Relaxed surfaces of Pt4Ga2Cr (P2/m)

Miller indices refer to the conventional cell with roughly a = 6.3 Å, b = 3.7 Å, c = 8.9 Å, beta = 98.1°. A slab's termination, or an adsorbate's site, needn't be the most stable one. Unless it was free, the lattice is the bulk crystal's, which may come from another functional.

A (110) slab (12 Cr, 24 Ga and 48 Pt atoms), relaxed in RPBE with the first 32 atoms held:
84
Lattice="9.0116 0 0 1.7362 14.6976 0 0 0 23.774" pbc="T T F"
Pt 5.374 4.382 10.115
Pt 6.242 11.73 10.115
Ga 1.796 1.176 10.399
Ga 2.664 8.525 10.399
Pt 8.035 5.169 10.593
Pt 8.903 12.518 10.593
Cr 4.518 1.807 10.783
Cr 5.386 9.156 10.783
Pt 1.815 5.959 11.073
Pt 2.683 13.308 11.073
Ga 7.197 2.691 11.319
Ga 8.065 10.04 11.319
Pt 4.484 6.682 11.511
Pt 5.352 14.031 11.511
Pt 0.868 3.393 11.745
Pt 1.736 10.741 11.745
Pt 6.264 0.103 11.978
Pt 7.132 7.452 11.978
Ga 3.551 4.094 12.171
Ga 4.419 11.443 12.171
Pt 8.933 0.826 12.417
Pt 9.801 8.175 12.417
Cr 6.229 4.978 12.707
Cr 7.097 12.327 12.707
Pt 2.713 1.616 12.897
Pt 3.581 8.965 12.897
Ga 8.952 5.609 13.09
Ga 9.82 12.958 13.09
Pt 5.374 2.404 13.375
Pt 6.242 9.752 13.375
Ga 2.664 6.546 13.659
Ga 3.532 13.895 13.659
Ga 1.699 2.788 7.335
Ga 2.567 10.137 7.335
Pt 8.027 6.908 7.625
Pt 8.896 14.256 7.625
Cr 4.461 3.607 7.651
Cr 5.329 10.956 7.651
Ga 7.249 4.517 8.011
Ga 8.117 11.866 8.011
Pt 0.78 0.47 8.074
Pt 1.033 5.123 8.096
Pt 1.648 7.819 8.074
Pt 1.901 12.472 8.096
Pt 3.526 1.141 8.39
Pt 4.394 8.49 8.39
Pt 6.238 1.966 8.743
Ga 3.479 6.05 8.656
Pt 7.106 9.315 8.743
Ga 4.347 13.399 8.656
Pt 8.845 2.853 9.206
Pt 9.713 10.202 9.206
Cr 6.187 6.869 9.419
Cr 7.055 14.218 9.419
Pt 2.726 3.648 9.709
Pt 3.594 10.997 9.709
Ga 8.031 0.218 9.933
Ga 8.9 7.566 9.933
Pt 8.031 3.145 13.822
Pt 8.899 10.494 13.822
Cr 5.38 7.203 13.984
Cr 6.248 14.552 13.984
Pt 1.902 3.961 14.259
Pt 2.77 11.31 14.259
Pt 4.521 4.757 14.753
Pt 5.39 12.106 14.753
Ga 7.439 0.777 14.853
Ga 8.307 8.126 14.853
Pt 7.202 5.595 15.181
Pt 8.07 12.944 15.181
Pt 0.836 1.658 15.407
Pt 1.704 9.007 15.407
Ga 3.454 2.305 15.546
Pt 0.951 6.307 15.504
Ga 4.322 9.654 15.546
Pt 1.819 13.655 15.504
Cr 6.263 3.124 15.868
Pt 3.614 7.127 15.938
Cr 7.131 10.472 15.868
Pt 4.482 14.476 15.938
Pt 5.319 0.675 16.221
Ga 9.055 3.968 16.171
Pt 6.188 8.024 16.221
Ga 9.923 11.317 16.171

A (110) slab (12 Cr, 24 Ga and 48 Pt atoms), relaxed in RPBE with the first 54 atoms held:
84
Lattice="9.0116 0 0 1.7362 14.6976 0 0 0 23.774" pbc="T T F"
Ga 1.699 2.788 6.085
Ga 2.567 10.137 6.085
Cr 4.461 3.607 6.401
Pt 8.027 6.908 6.375
Cr 5.329 10.956 6.401
Pt 8.896 14.256 6.375
Pt 0.78 0.47 6.824
Ga 7.249 4.517 6.761
Pt 1.033 5.123 6.846
Pt 1.648 7.819 6.824
Ga 8.117 11.866 6.761
Pt 1.901 12.472 6.846
Pt 3.526 1.141 7.14
Pt 4.394 8.49 7.14
Ga 3.479 6.05 7.406
Ga 4.347 13.399 7.406
Pt 6.238 1.966 7.493
Pt 7.106 9.315 7.493
Pt 8.845 2.853 7.956
Pt 9.713 10.202 7.956
Cr 6.187 6.869 8.169
Cr 7.055 14.218 8.169
Pt 2.726 3.648 8.459
Pt 3.594 10.997 8.459
Ga 8.031 0.218 8.683
Ga 8.9 7.566 8.683
Pt 5.374 4.382 8.865
Pt 6.242 11.73 8.865
Ga 1.796 1.176 9.149
Ga 2.664 8.525 9.149
Pt 8.035 5.169 9.343
Pt 8.903 12.518 9.343
Cr 4.518 1.807 9.533
Cr 5.386 9.156 9.533
Pt 1.815 5.959 9.822
Pt 2.683 13.308 9.822
Ga 7.197 2.691 10.069
Ga 8.065 10.04 10.069
Pt 4.484 6.682 10.261
Pt 5.352 14.031 10.261
Pt 0.868 3.393 10.495
Pt 1.736 10.741 10.495
Pt 6.264 0.103 10.728
Pt 7.132 7.452 10.728
Ga 3.551 4.094 10.921
Ga 4.419 11.443 10.921
Pt 8.933 0.826 11.167
Pt 9.801 8.175 11.167
Cr 6.229 4.978 11.457
Cr 7.097 12.327 11.457
Pt 2.713 1.616 11.647
Pt 3.581 8.965 11.647
Ga 8.952 5.609 11.84
Ga 9.82 12.958 11.84
Pt 5.358 2.436 12.024
Pt 6.226 9.784 12.024
Ga 2.709 6.566 12.303
Ga 3.577 13.915 12.303
Pt 8.021 3.133 12.569
Pt 8.889 10.481 12.569
Cr 5.404 7.219 12.727
Cr 6.272 14.568 12.727
Pt 1.926 3.961 13.001
Pt 2.794 11.309 13.001
Pt 4.534 4.767 13.501
Pt 5.402 12.115 13.501
Ga 7.449 0.772 13.619
Ga 8.317 8.121 13.619
Pt 7.22 5.594 13.925
Pt 8.088 12.943 13.925
Pt 0.839 1.674 14.149
Pt 1.707 9.022 14.149
Pt 0.992 6.312 14.189
Pt 1.86 13.66 14.189
Ga 3.458 2.311 14.302
Ga 4.326 9.66 14.302
Cr 6.243 3.111 14.58
Pt 3.613 7.132 14.637
Cr 7.112 10.459 14.58
Pt 4.481 14.481 14.637
Ga 9.067 3.986 14.9
Ga 9.935 11.335 14.9
Pt 5.321 0.672 14.971
Pt 6.189 8.021 14.971

A (110) slab with H added as an adsorbate (12 Cr, 24 Ga, 1 H and 48 Pt atoms), relaxed in RPBE with the first 54 atoms held:
85
Lattice="9.0116 0 0 1.7362 14.6976 0 0 0 23.774" pbc="T T F"
Pt 5.319 0.675 6.303
Pt 6.188 8.024 6.303
Ga 9.055 3.968 6.353
Ga 9.923 11.317 6.353
Pt 3.614 7.127 6.586
Pt 4.482 14.476 6.586
Cr 6.263 3.124 6.656
Cr 7.131 10.472 6.656
Ga 3.454 2.305 6.978
Pt 0.951 6.307 7.02
Ga 4.322 9.654 6.978
Pt 1.819 13.655 7.02
Pt 0.836 1.658 7.116
Pt 1.704 9.007 7.116
Pt 7.202 5.595 7.343
Pt 8.07 12.944 7.343
Ga 7.439 0.777 7.671
Ga 8.307 8.126 7.671
Pt 4.521 4.757 7.771
Pt 5.39 12.106 7.771
Pt 1.902 3.961 8.265
Pt 2.77 11.31 8.265
Cr 5.38 7.203 8.54
Cr 6.248 14.552 8.54
Pt 8.031 3.145 8.702
Pt 8.899 10.494 8.702
Ga 2.664 6.546 8.865
Ga 3.532 13.895 8.865
Pt 5.374 2.404 9.149
Pt 6.242 9.752 9.149
Ga 8.952 5.609 9.434
Ga 9.82 12.958 9.434
Pt 2.713 1.616 9.627
Pt 3.581 8.965 9.627
Cr 6.229 4.978 9.817
Cr 7.097 12.327 9.817
Pt 8.933 0.826 10.107
Pt 9.801 8.175 10.107
Ga 3.551 4.094 10.353
Ga 4.419 11.443 10.353
Pt 6.264 0.103 10.546
Pt 7.132 7.452 10.546
Pt 0.868 3.393 10.779
Pt 1.736 10.741 10.779
Pt 4.484 6.682 11.013
Pt 5.352 14.031 11.013
Ga 7.197 2.691 11.205
Ga 8.065 10.04 11.205
Pt 1.815 5.959 11.451
Pt 2.683 13.308 11.451
Cr 4.518 1.807 11.741
Cr 5.386 9.156 11.741
Pt 8.035 5.169 11.931
Pt 8.903 12.518 11.931
Ga 1.789 1.178 12.067
Ga 2.658 8.515 12.072
Pt 5.375 4.381 12.386
Pt 6.274 11.724 12.403
Ga 8.022 0.231 12.579
Ga 8.914 7.554 12.587
Pt 2.704 3.667 12.844
Pt 3.613 11.011 12.816
Cr 6.184 6.865 13.104
Cr 7.07 14.214 13.103
Pt 9.717 10.182 13.309
Pt 8.896 2.922 13.359
Pt 6.261 1.985 13.759
Ga 3.517 6.052 13.826
Pt 7.127 9.262 13.778
Ga 4.357 13.389 13.829
Pt 3.535 1.132 14.11
Pt 4.412 8.506 14.116
Pt 0.79 0.453 14.399
Pt 1.709 7.834 14.429
Pt 1.869 12.468 14.39
Ga 7.219 4.546 14.461
Ga 8.133 11.863 14.513
Pt 1.199 5.103 14.695
Cr 4.451 3.602 14.869
Pt 8.135 6.904 14.913
Cr 5.372 10.947 14.86
Pt 8.896 14.275 14.897
Ga 1.724 2.699 15.22
Ga 2.588 10.159 15.179
H 9.373 5.989 15.925

A (110) slab with H added as an adsorbate (12 Cr, 24 Ga, 1 H and 48 Pt atoms, net moment 0.1 μB), relaxed in RPBE with the first 54 atoms held:
85
Lattice="9.0116 0 0 1.7362 14.6976 0 0 0 23.774" pbc="T T F"
Pt 5.319 0.675 6.303
Pt 6.188 8.024 6.303
Ga 9.055 3.968 6.353
Ga 9.923 11.317 6.353
Pt 3.614 7.127 6.586
Pt 4.482 14.476 6.586
Cr 6.263 3.124 6.656
Cr 7.131 10.472 6.656
Ga 3.454 2.305 6.978
Pt 0.951 6.307 7.02
Ga 4.322 9.654 6.978
Pt 1.819 13.655 7.02
Pt 0.836 1.658 7.116
Pt 1.704 9.007 7.116
Pt 7.202 5.595 7.343
Pt 8.07 12.944 7.343
Ga 7.439 0.777 7.671
Ga 8.307 8.126 7.671
Pt 4.521 4.757 7.771
Pt 5.39 12.106 7.771
Pt 1.902 3.961 8.265
Pt 2.77 11.31 8.265
Cr 5.38 7.203 8.54
Cr 6.248 14.552 8.54
Pt 8.031 3.145 8.702
Pt 8.899 10.494 8.702
Ga 2.664 6.546 8.865
Ga 3.532 13.895 8.865
Pt 5.374 2.404 9.149
Pt 6.242 9.752 9.149
Ga 8.952 5.609 9.434
Ga 9.82 12.958 9.434
Pt 2.713 1.616 9.627
Pt 3.581 8.965 9.627
Cr 6.229 4.978 9.817
Cr 7.097 12.327 9.817
Pt 8.933 0.826 10.107
Pt 9.801 8.175 10.107
Ga 3.551 4.094 10.353
Ga 4.419 11.443 10.353
Pt 6.264 0.103 10.546
Pt 7.132 7.452 10.546
Pt 0.868 3.393 10.779
Pt 1.736 10.741 10.779
Pt 4.484 6.682 11.013
Pt 5.352 14.031 11.013
Ga 7.197 2.691 11.205
Ga 8.065 10.04 11.205
Pt 1.815 5.959 11.451
Pt 2.683 13.308 11.451
Cr 4.518 1.807 11.741
Cr 5.386 9.156 11.741
Pt 8.035 5.169 11.931
Pt 8.903 12.518 11.931
Ga 1.787 1.155 12.07
Ga 2.653 8.514 12.071
Pt 5.387 4.409 12.434
Pt 6.261 11.739 12.404
Ga 8.026 0.221 12.59
Ga 8.895 7.57 12.593
Pt 2.734 3.625 12.794
Pt 3.602 11.008 12.816
Cr 6.163 6.9 13.12
Cr 7.062 14.222 13.107
Pt 8.864 2.856 13.318
Pt 9.746 10.228 13.324
Pt 7.131 9.358 13.742
Pt 6.239 1.977 13.78
Ga 3.476 6.069 13.825
Ga 4.346 13.401 13.851
Pt 3.519 1.136 14.116
Pt 4.38 8.538 14.121
Pt 0.785 0.477 14.437
Pt 1.06 5.144 14.393
Pt 1.639 7.825 14.43
Ga 7.258 4.504 14.49
Ga 8.137 11.877 14.524
Pt 1.922 12.48 14.459
Cr 4.428 3.599 14.873
Pt 8.015 6.9 14.929
Cr 5.337 10.984 14.879
Pt 8.908 14.271 14.9
Ga 1.699 2.794 15.184
Ga 2.565 10.141 15.207
H 6.503 7.204 15.412

A (110) slab with H added as an adsorbate (12 Cr, 24 Ga, 1 H and 48 Pt atoms, net moment 0.1 μB), relaxed in RPBE with the first 54 atoms held:
85
Lattice="9.0116 0 0 1.7362 14.6976 0 0 0 23.774" pbc="T T F"
Ga 1.699 2.788 6.085
Ga 2.567 10.137 6.085
Cr 4.461 3.607 6.401
Pt 8.027 6.908 6.375
Cr 5.329 10.956 6.401
Pt 8.896 14.256 6.375
Pt 0.78 0.47 6.824
Ga 7.249 4.517 6.761
Pt 1.033 5.123 6.846
Pt 1.648 7.819 6.824
Ga 8.117 11.866 6.761
Pt 1.901 12.472 6.846
Pt 3.526 1.141 7.14
Pt 4.394 8.49 7.14
Ga 3.479 6.05 7.406
Ga 4.347 13.399 7.406
Pt 6.238 1.966 7.493
Pt 7.106 9.315 7.493
Pt 8.845 2.853 7.956
Pt 9.713 10.202 7.956
Cr 6.187 6.869 8.169
Cr 7.055 14.218 8.169
Pt 2.726 3.648 8.459
Pt 3.594 10.997 8.459
Ga 8.031 0.218 8.683
Ga 8.9 7.566 8.683
Pt 5.374 4.382 8.865
Pt 6.242 11.73 8.865
Ga 1.796 1.176 9.149
Ga 2.664 8.525 9.149
Pt 8.035 5.169 9.343
Pt 8.903 12.518 9.343
Cr 4.518 1.807 9.533
Cr 5.386 9.156 9.533
Pt 1.815 5.959 9.822
Pt 2.683 13.308 9.822
Ga 7.197 2.691 10.069
Ga 8.065 10.04 10.069
Pt 4.484 6.682 10.261
Pt 5.352 14.031 10.261
Pt 0.868 3.393 10.495
Pt 1.736 10.741 10.495
Pt 6.264 0.103 10.728
Pt 7.132 7.452 10.728
Ga 3.551 4.094 10.921
Ga 4.419 11.443 10.921
Pt 8.933 0.826 11.167
Pt 9.801 8.175 11.167
Cr 6.229 4.978 11.457
Cr 7.097 12.327 11.457
Pt 2.713 1.616 11.647
Pt 3.581 8.965 11.647
Ga 8.952 5.609 11.84
Ga 9.82 12.958 11.84
Pt 6.231 9.797 12.036
Pt 5.36 2.454 12.067
Pt 8.016 3.216 12.536
Ga 2.608 6.502 12.461
Pt 8.903 10.566 12.529
Ga 3.479 13.863 12.468
Cr 5.38 7.26 12.738
Cr 6.248 14.625 12.735
Pt 1.865 3.88 13.104
Pt 2.719 11.242 13.11
Pt 6.965 0.536 13.333
Pt 7.83 7.835 13.341
Pt 4.498 4.826 13.457
Pt 5.355 12.181 13.455
Pt 1.632 8.785 13.944
Pt 0.752 1.437 13.953
Cr 7.062 5.4 14.012
Cr 7.919 12.764 13.987
Ga 3.717 2.326 14.28
Ga 4.552 9.673 14.283
Pt 9.705 6.119 14.396
Pt 10.548 13.47 14.385
Pt 3.737 7.256 14.635
Pt 4.618 14.631 14.637
Pt 7.162 10.264 14.677
Pt 6.31 2.948 14.845
Ga 9.003 3.696 14.954
Ga 9.844 11.038 14.964
Ga 7.845 1.024 15.627
Ga 8.709 8.394 15.635
H 5.885 3.459 16.282

A (110) slab (12 Cr, 24 Ga and 48 Pt atoms), relaxed in RPBE with the first 54 atoms held:
84
Lattice="9.0116 0 0 1.7362 14.6976 0 0 0 23.774" pbc="T T F"
Pt 5.319 0.675 6.303
Pt 6.188 8.024 6.303
Ga 9.055 3.968 6.353
Ga 9.923 11.317 6.353
Pt 3.614 7.127 6.586
Pt 4.482 14.476 6.586
Cr 6.263 3.124 6.656
Cr 7.131 10.472 6.656
Ga 3.454 2.305 6.978
Pt 0.951 6.307 7.02
Ga 4.322 9.654 6.978
Pt 1.819 13.655 7.02
Pt 0.836 1.658 7.116
Pt 1.704 9.007 7.116
Pt 7.202 5.595 7.343
Pt 8.07 12.944 7.343
Ga 7.439 0.777 7.671
Ga 8.307 8.126 7.671
Pt 4.521 4.757 7.771
Pt 5.39 12.106 7.771
Pt 1.902 3.961 8.265
Pt 2.77 11.31 8.265
Cr 5.38 7.203 8.54
Cr 6.248 14.552 8.54
Pt 8.031 3.145 8.702
Pt 8.899 10.494 8.702
Ga 2.664 6.546 8.865
Ga 3.532 13.895 8.865
Pt 5.374 2.404 9.149
Pt 6.242 9.752 9.149
Ga 8.952 5.609 9.434
Ga 9.82 12.958 9.434
Pt 2.713 1.616 9.627
Pt 3.581 8.965 9.627
Cr 6.229 4.978 9.817
Cr 7.097 12.327 9.817
Pt 8.933 0.826 10.107
Pt 9.801 8.175 10.107
Ga 3.551 4.094 10.353
Ga 4.419 11.443 10.353
Pt 6.264 0.103 10.546
Pt 7.132 7.452 10.546
Pt 0.868 3.393 10.779
Pt 1.736 10.741 10.779
Pt 4.484 6.682 11.013
Pt 5.352 14.031 11.013
Ga 7.197 2.691 11.205
Ga 8.065 10.04 11.205
Pt 1.815 5.959 11.451
Pt 2.683 13.308 11.451
Cr 4.518 1.807 11.741
Cr 5.386 9.156 11.741
Pt 8.035 5.169 11.931
Pt 8.903 12.518 11.931
Ga 1.789 1.166 12.071
Ga 2.656 8.514 12.07
Pt 5.392 4.388 12.407
Pt 6.263 11.737 12.404
Ga 8.029 0.217 12.588
Ga 8.896 7.564 12.588
Pt 2.736 3.646 12.805
Pt 3.605 11 12.811
Cr 6.184 6.868 13.113
Cr 7.06 14.22 13.108
Pt 8.857 2.867 13.324
Pt 9.719 10.214 13.321
Pt 6.245 1.969 13.774
Pt 7.111 9.314 13.774
Ga 4.349 13.402 13.842
Ga 3.49 6.056 13.856
Pt 3.522 1.145 14.115
Pt 4.389 8.5 14.115
Pt 0.789 0.478 14.429
Pt 1.059 5.134 14.425
Pt 1.655 7.831 14.425
Pt 1.91 12.479 14.424
Ga 7.254 4.521 14.508
Ga 8.12 11.873 14.515
Cr 4.458 3.608 14.867
Pt 8.041 6.909 14.896
Cr 5.335 10.958 14.87
Pt 8.905 14.264 14.9
Ga 1.707 2.792 15.186
Ga 2.572 10.144 15.184

A (110) slab with OH added as an adsorbate (12 Cr, 24 Ga, 1 H, 1 O and 48 Pt atoms, net moment 0.9 μB), relaxed in RPBE with the first 54 atoms held:
86
Lattice="9.0116 0 0 1.7362 14.6976 0 0 0 23.774" pbc="T T F"
Pt 5.319 0.675 6.303
Pt 6.188 8.024 6.303
Ga 9.055 3.968 6.353
Ga 9.923 11.317 6.353
Pt 3.614 7.127 6.586
Pt 4.482 14.476 6.586
Cr 6.263 3.124 6.656
Cr 7.131 10.472 6.656
Ga 3.454 2.305 6.978
Pt 0.951 6.307 7.02
Ga 4.322 9.654 6.978
Pt 1.819 13.655 7.02
Pt 0.836 1.658 7.116
Pt 1.704 9.007 7.116
Pt 7.202 5.595 7.343
Pt 8.07 12.944 7.343
Ga 7.439 0.777 7.671
Ga 8.307 8.126 7.671
Pt 4.521 4.757 7.771
Pt 5.39 12.106 7.771
Pt 1.902 3.961 8.265
Pt 2.77 11.31 8.265
Cr 5.38 7.203 8.54
Cr 6.248 14.552 8.54
Pt 8.031 3.145 8.702
Pt 8.899 10.494 8.702
Ga 2.664 6.546 8.865
Ga 3.532 13.895 8.865
Pt 5.374 2.404 9.149
Pt 6.242 9.752 9.149
Ga 8.952 5.609 9.434
Ga 9.82 12.958 9.434
Pt 2.713 1.616 9.627
Pt 3.581 8.965 9.627
Cr 6.229 4.978 9.817
Cr 7.097 12.327 9.817
Pt 8.933 0.826 10.107
Pt 9.801 8.175 10.107
Ga 3.551 4.094 10.353
Ga 4.419 11.443 10.353
Pt 6.264 0.103 10.546
Pt 7.132 7.452 10.546
Pt 0.868 3.393 10.779
Pt 1.736 10.741 10.779
Pt 4.484 6.682 11.013
Pt 5.352 14.031 11.013
Ga 7.197 2.691 11.205
Ga 8.065 10.04 11.205
Pt 1.815 5.959 11.451
Pt 2.683 13.308 11.451
Cr 4.518 1.807 11.741
Cr 5.386 9.156 11.741
Pt 8.035 5.169 11.931
Pt 8.903 12.518 11.931
Ga 1.783 1.173 12.069
Ga 2.647 8.519 12.069
Pt 5.391 4.389 12.403
Pt 6.263 11.749 12.464
Ga 8.024 0.223 12.597
Ga 8.891 7.562 12.588
Pt 2.731 3.649 12.813
Pt 3.629 11.019 12.864
Cr 6.181 6.873 13.115
Cr 7.065 14.24 13.097
Pt 8.846 2.848 13.316
Pt 9.674 10.153 13.282
Pt 6.235 1.983 13.783
Ga 3.473 6.046 13.841
Pt 7.061 9.319 13.811
Ga 4.339 13.4 13.78
Pt 3.518 1.138 14.117
Pt 4.36 8.505 14.105
Pt 1.812 12.463 14.349
Pt 0.792 0.446 14.424
Pt 1.03 5.106 14.441
Pt 1.648 7.798 14.435
Ga 7.257 4.52 14.518
Ga 8.138 11.886 14.479
Cr 4.449 3.609 14.874
Pt 8.032 6.914 14.899
Pt 8.863 14.283 14.914
Cr 5.363 10.89 14.981
Ga 1.694 2.764 15.18
Ga 2.495 10.141 15.163
O 5.458 11.668 16.61
H 6.039 12.413 16.835

A (110) slab with OH added as an adsorbate (12 Cr, 24 Ga, 1 H, 1 O and 48 Pt atoms, net moment 0.2 μB), relaxed in RPBE with the first 54 atoms held:
86
Lattice="9.0116 0 0 1.7362 14.6976 0 0 0 23.774" pbc="T T F"
Ga 1.699 2.788 6.085
Ga 2.567 10.137 6.085
Cr 4.461 3.607 6.401
Pt 8.027 6.908 6.375
Cr 5.329 10.956 6.401
Pt 8.896 14.256 6.375
Pt 0.78 0.47 6.824
Ga 7.249 4.517 6.761
Pt 1.033 5.123 6.846
Pt 1.648 7.819 6.824
Ga 8.117 11.866 6.761
Pt 1.901 12.472 6.846
Pt 3.526 1.141 7.14
Pt 4.394 8.49 7.14
Ga 3.479 6.05 7.406
Ga 4.347 13.399 7.406
Pt 6.238 1.966 7.493
Pt 7.106 9.315 7.493
Pt 8.845 2.853 7.956
Pt 9.713 10.202 7.956
Cr 6.187 6.869 8.169
Cr 7.055 14.218 8.169
Pt 2.726 3.648 8.459
Pt 3.594 10.997 8.459
Ga 8.031 0.218 8.683
Ga 8.9 7.566 8.683
Pt 5.374 4.382 8.865
Pt 6.242 11.73 8.865
Ga 1.796 1.176 9.149
Ga 2.664 8.525 9.149
Pt 8.035 5.169 9.343
Pt 8.903 12.518 9.343
Cr 4.518 1.807 9.533
Cr 5.386 9.156 9.533
Pt 1.815 5.959 9.822
Pt 2.683 13.308 9.822
Ga 7.197 2.691 10.069
Ga 8.065 10.04 10.069
Pt 4.484 6.682 10.261
Pt 5.352 14.031 10.261
Pt 0.868 3.393 10.495
Pt 1.736 10.741 10.495
Pt 6.264 0.103 10.728
Pt 7.132 7.452 10.728
Ga 3.551 4.094 10.921
Ga 4.419 11.443 10.921
Pt 8.933 0.826 11.167
Pt 9.801 8.175 11.167
Cr 6.229 4.978 11.457
Cr 7.097 12.327 11.457
Pt 2.713 1.616 11.647
Pt 3.581 8.965 11.647
Ga 8.952 5.609 11.84
Ga 9.82 12.958 11.84
Pt 5.366 2.439 12.05
Pt 6.234 9.774 12.02
Ga 2.655 6.588 12.298
Ga 3.572 13.912 12.3
Pt 8.88 10.487 12.539
Pt 8.017 3.134 12.611
Cr 5.4 7.237 12.731
Cr 6.27 14.565 12.723
Pt 1.949 3.966 12.979
Pt 2.755 11.267 13.023
Pt 4.559 4.758 13.518
Pt 5.381 12.098 13.467
Ga 7.453 0.789 13.64
Pt 7.236 5.639 13.88
Pt 8.065 12.935 13.922
Pt 0.9 1.646 14.092
Pt 1.625 8.951 14.089
Pt 1.849 13.647 14.177
Ga 3.49 2.316 14.284
Pt 1.016 6.178 14.305
Ga 4.303 9.658 14.261
Cr 7.121 10.423 14.539
Pt 3.588 7.1 14.613
Pt 4.496 14.449 14.638
Cr 6.264 3.187 14.685
Ga 8.475 7.995 14.841
Ga 9.062 3.903 14.942
Ga 9.894 11.306 14.868
Pt 5.32 0.688 14.96
Pt 6.066 8.022 15.049
O 7.57 3.302 16.214
H 7.795 2.437 16.602

A (110) slab (12 Cr, 24 Ga and 48 Pt atoms), relaxed in RPBE with the first 54 atoms held:
84
Lattice="9.0116 0 0 1.7362 14.6976 0 0 0 23.774" pbc="T T F"
Ga 1.699 2.788 6.085
Ga 2.567 10.137 6.085
Cr 4.461 3.607 6.401
Pt 8.027 6.908 6.375
Cr 5.329 10.956 6.401
Pt 8.896 14.256 6.375
Pt 0.78 0.47 6.824
Ga 7.249 4.517 6.761
Pt 1.033 5.123 6.846
Pt 1.648 7.819 6.824
Ga 8.117 11.866 6.761
Pt 1.901 12.472 6.846
Pt 3.526 1.141 7.14
Pt 4.394 8.49 7.14
Ga 3.479 6.05 7.406
Ga 4.347 13.399 7.406
Pt 6.238 1.966 7.493
Pt 7.106 9.315 7.493
Pt 8.845 2.853 7.956
Pt 9.713 10.202 7.956
Cr 6.187 6.869 8.169
Cr 7.055 14.218 8.169
Pt 2.726 3.648 8.459
Pt 3.594 10.997 8.459
Ga 8.031 0.218 8.683
Ga 8.9 7.566 8.683
Pt 5.374 4.382 8.865
Pt 6.242 11.73 8.865
Ga 1.796 1.176 9.149
Ga 2.664 8.525 9.149
Pt 8.035 5.169 9.343
Pt 8.903 12.518 9.343
Cr 4.518 1.807 9.533
Cr 5.386 9.156 9.533
Pt 1.815 5.959 9.822
Pt 2.683 13.308 9.822
Ga 7.197 2.691 10.069
Ga 8.065 10.04 10.069
Pt 4.484 6.682 10.261
Pt 5.352 14.031 10.261
Pt 0.868 3.393 10.495
Pt 1.736 10.741 10.495
Pt 6.264 0.103 10.728
Pt 7.132 7.452 10.728
Ga 3.551 4.094 10.921
Ga 4.419 11.443 10.921
Pt 8.933 0.826 11.167
Pt 9.801 8.175 11.167
Cr 6.229 4.978 11.457
Cr 7.097 12.327 11.457
Pt 2.713 1.616 11.647
Pt 3.581 8.965 11.647
Ga 8.952 5.609 11.84
Ga 9.82 12.958 11.84
Pt 5.354 2.43 12.027
Pt 6.232 9.772 12.022
Ga 2.679 6.581 12.286
Ga 3.568 13.917 12.299
Pt 8.879 10.487 12.541
Pt 8.013 3.122 12.567
Cr 5.431 7.225 12.74
Cr 6.268 14.562 12.726
Pt 1.904 3.928 12.994
Pt 2.759 11.265 13.022
Pt 4.507 4.762 13.473
Pt 5.379 12.103 13.469
Ga 7.441 0.762 13.658
Pt 8.058 12.929 13.933
Pt 7.196 5.574 13.954
Pt 0.83 1.641 14.14
Pt 1.626 8.973 14.108
Pt 1.011 6.209 14.227
Pt 1.847 13.629 14.179
Ga 3.448 2.301 14.296
Ga 4.314 9.656 14.257
Cr 7.109 10.419 14.54
Cr 6.229 3.119 14.581
Pt 3.589 7.124 14.606
Pt 4.473 14.454 14.637
Ga 8.476 8.012 14.828
Ga 9.042 3.928 14.912
Ga 9.886 11.307 14.875
Pt 5.301 0.677 14.972
Pt 6.073 8.006 15.061
